Relaxed structures: CaSnO3/AgNbO3 on Sr0.5Ca0.5HfO3(001)

Each layer is strained to the substrate's lattice, and an alloy is one ordered cell. In a superlattice, the layers' middles were held while the interfaces relaxed.

Bulk CaSnO3, strained in its (001) plane, started from a⁻a⁻c⁺ tilts (CaSnO3), relaxed in r2SCAN:
{"group": "Pnma", "cell": {"a": 5.71, "b": 7.794, "c": 5.71}, "sites": [["Ca", "4c", 0.0478, 0.75, 0.4892], ["O", "4c", 0.0396, 0.25, 0.1043], ["O", "8d", 0.2039, 0.0532, 0.7023], ["Sn", "4a", 0, 0, 0]]}

Bulk CaSnO3, strained in its (001) plane, started from a⁻a⁻c⁻ tilts (CaSnO3), relaxed in r2SCAN:
{"group": "C2/c", "cell": {"a": 9.694, "b": 5.71, "c": 5.71, "beta": 126.08}, "sites": [["Ca", "4e", 0, 0.2716, 0.25], ["O", "4e", 0, 0.1395, 0.75], ["O", "8f", 0.1894, 0.4997, 0.6891], ["Sn", "4c", 0.25, 0.25, 0]]}

A superlattice of the two layers (11 Ag, 13 Ca, 11 Nb, 72 O and 13 Sn atoms), relaxed in r2SCAN:
120
Lattice="5.71 0 0 0 5.71 0 0 0 46.6283" pbc="T T T"
Sn 2.859 2.826 0.02
Nb 5.675 5.677 0.044
O 4.066 1.052 0.239
O 4.595 3.965 0.232
Ag 0.007 2.726 1.937
O 0.405 5.702 1.946
O 2.419 2.85 1.982
Ag 2.828 5.563 1.951
O 4.42 1.527 3.613
O 4.163 4.385 3.619
Nb 2.882 2.558 3.864
Nb 5.687 5.422 3.892
O 1.629 1.206 4.159
O 1.23 4.075 4.157
O 5.343 0.041 5.808
Ag 0.021 2.73 5.847
O 3.215 2.892 5.806
Ag 2.827 5.582 5.851
O 1.428 1.427 7.495
O 1.427 4.282 7.495
Nb 0 0 7.744
Nb 2.855 2.855 7.744
O 4.283 1.428 7.993
O 4.282 4.283 7.993
O 0.376 0 9.68
Ag 2.884 0 9.68
O 2.479 2.855 9.68
Ag 5.681 2.855 9.68
O 4.283 1.428 11.367
O 4.282 4.283 11.367
Nb 0 0 11.616
Nb 2.855 2.855 11.616
O 1.428 1.427 11.866
O 1.427 4.282 11.866
Ag 2.826 0 13.552
O 5.334 0 13.552
Ag 0.029 2.855 13.552
O 3.231 2.855 13.552
O 1.542 1.297 15.208
O 1.31 4.151 15.22
Nb 0.022 0.238 15.484
Nb 2.833 3.092 15.479
O 4.459 1.582 15.748
O 4.103 4.433 15.745
Ag 2.838 0.127 17.361
O 2.47 2.744 17.411
Ag 0.037 2.96 17.381
O 0.374 5.626 17.409
O 4.432 4.08 19.016
O 4.135 1.187 19.115
Nb 5.688 0.169 19.349
Nb 2.906 3.059 19.327
O 1.29 1.474 19.649
O 1.698 4.446 19.652
O 3.301 2.689 21.201
O 5.235 5.495 21.215
Ca 2.843 0.311 21.322
Ag 0.037 2.982 21.358
O 1.245 1.626 22.811
O 1.825 4.621 22.895
Sn 2.871 2.867 23.227
Sn 0.05 5.662 23.218
O 4.055 1.168 23.542
O 4.54 4.053 23.695
Ca 2.931 5.444 25.134
O 0.594 0.219 25.179
Ca 5.656 2.565 25.178
O 2.272 3.053 25.179
O 4.024 1.162 26.693
O 4.572 4.001 26.731
Sn 2.864 2.849 27.132
Sn 0.006 5.7 27.131
O 1.167 1.678 27.55
O 1.703 4.533 27.552
Ca 2.791 0.268 29.082
O 3.452 2.621 29.087
Ca 0.065 3.123 29.075
O 5.118 5.486 29.086
O 1.155 1.691 30.625
O 1.7 4.546 30.625
Sn 0 0 31.04
Sn 2.855 2.855 31.04
O 4.01 1.164 31.454
O 4.555 4.019 31.454
O 0.596 0.226 32.988
Ca 5.648 2.582 32.988
O 2.259 3.081 32.988
Ca 2.917 5.437 32.988
O 4.01 1.164 34.522
O 4.555 4.019 34.522
Sn 0 0 34.937
Sn 2.855 2.855 34.937
O 1.155 1.691 35.351
O 1.7 4.546 35.351
Ca 2.793 0.273 36.885
O 3.451 2.629 36.885
Ca 0.062 3.128 36.885
O 5.114 5.484 36.885
O 1.154 1.683 38.425
O 1.7 4.538 38.426
Sn 2.854 2.845 38.837
Sn 5.709 5.701 38.836
O 4.011 1.155 39.258
O 4.551 4.011 39.262
O 0.594 0.204 40.789
Ca 5.644 2.562 40.796
O 2.261 3.057 40.791
Ca 2.917 5.414 40.792
O 4.007 1.126 42.339
O 4.557 3.981 42.356
Sn 2.844 2.815 42.742
Sn 0.006 5.675 42.737
O 1.144 1.663 43.158
O 1.706 4.518 43.153
Ca 2.8 0.2 44.724
O 3.416 2.588 44.696
Ca 0.046 3.073 44.726
O 5.186 5.49 44.71
O 1.211 1.467 46.226
O 1.576 4.397 46.2
